Relaxed surfaces of Sc2CSb (P63/mmc)

Miller indices refer to the conventional cell with roughly a = 3.4 Å, c = 14.3 Å. A slab's termination, or an adsorbate's site, needn't be the most stable one. Unless it was free, the lattice is the bulk crystal's, which may come from another functional.

A (0001) slab (2 C, 2 Sb and 4 Sc atoms), relaxed in RPBE with the first 4 atoms held:
8
Lattice="3.4427 0 0 -1.7213 2.9814 0 0 0 26.9527" pbc="T T F"
Sc 0 1.988 6.301
C 0 0 7.357
Sc 1.721 0.994 8.661
Sb 0 1.988 11.019
Sc 1.721 0.994 13.478
C 0 0 14.626
Sc 0 1.988 15.905
Sb 1.721 0.994 18.397

A (0001) slab (2 C, 2 Sb and 4 Sc atoms), relaxed in RPBE with the first 4 atoms held:
8
Lattice="3.4427 0 0 -1.7213 2.9814 0 0 0 26.9527" pbc="T T F"
Sb 1.721 0.994 6.06
Sc 0 1.988 8.571
C 0 0 9.817
Sc 1.721 0.994 11.019
Sb 0 1.988 13.457
Sc 1.721 0.994 15.813
C 0 0 17.117
Sc 0 1.988 18.173

A (0001) slab with H added as an adsorbate (8 C, 1 H, 8 Sb and 16 Sc atoms), relaxed in RPBE with the first 16 atoms held:
33
Lattice="6.8854 0 0 -3.4427 5.9629 0 0 0 26.9527" pbc="T T F"
Sb 1.721 0.994 6.06
Sb 5.164 0.994 6.06
Sb 0 3.975 6.06
Sb 3.443 3.975 6.06
Sc 0 1.988 8.571
Sc 3.443 1.988 8.571
Sc -1.721 4.969 8.571
Sc 1.721 4.969 8.571
C 0 0 9.817
C 3.443 0 9.817
C -1.721 2.981 9.817
C 1.721 2.981 9.817
Sc 1.721 0.994 11.019
Sc 5.164 0.994 11.019
Sc 0 3.975 11.019
Sc 3.443 3.975 11.019
Sb -0.006 1.991 13.432
Sb 3.448 1.991 13.432
Sb -1.721 4.962 13.432
Sb 1.721 4.969 13.444
Sc 1.721 0.994 15.744
Sc 5.164 1.014 15.797
Sc -0.018 3.965 15.797
Sc 3.46 3.965 15.797
C 1.721 2.996 17.044
C 0.013 5.956 17.044
C 3.43 5.956 17.044
C -1.721 2.981 17.133
Sc 1.721 4.969 18.11
Sc 0.075 1.945 18.184
Sc 3.368 1.945 18.184
Sc -1.721 5.055 18.184
H 1.721 0.994 19.226

A (0001) slab with H added as an adsorbate (8 C, 1 H, 8 Sb and 16 Sc atoms), relaxed in RPBE with the first 16 atoms held:
33
Lattice="6.8854 0 0 -3.4427 5.9629 0 0 0 26.9527" pbc="T T F"
Sb 1.721 0.994 6.06
Sb 5.164 0.994 6.06
Sb 0 3.975 6.06
Sb 3.443 3.975 6.06
Sc 0 1.988 8.571
Sc 3.443 1.988 8.571
Sc -1.721 4.969 8.571
Sc 1.721 4.969 8.571
C 0 0 9.817
C 3.443 0 9.817
C -1.721 2.981 9.817
C 1.721 2.981 9.817
Sc 1.721 0.994 11.019
Sc 5.164 0.994 11.019
Sc 0 3.975 11.019
Sc 3.443 3.975 11.019
Sb 0 2.006 13.438
Sb 3.443 1.988 13.424
Sb -1.705 4.96 13.438
Sb 1.705 4.96 13.438
Sc 1.721 0.994 15.768
Sc 5.164 0.994 15.768
Sc 3.443 3.976 15.768
Sc 0 3.975 15.85
C 0 0 16.893
C 3.443 0 17.129
C -1.722 2.981 17.129
C 1.722 2.981 17.129
Sc 0 1.883 18.173
Sc 3.443 1.988 18.154
Sc -1.812 5.021 18.173
Sc 1.812 5.021 18.173
H 0 0 19.443
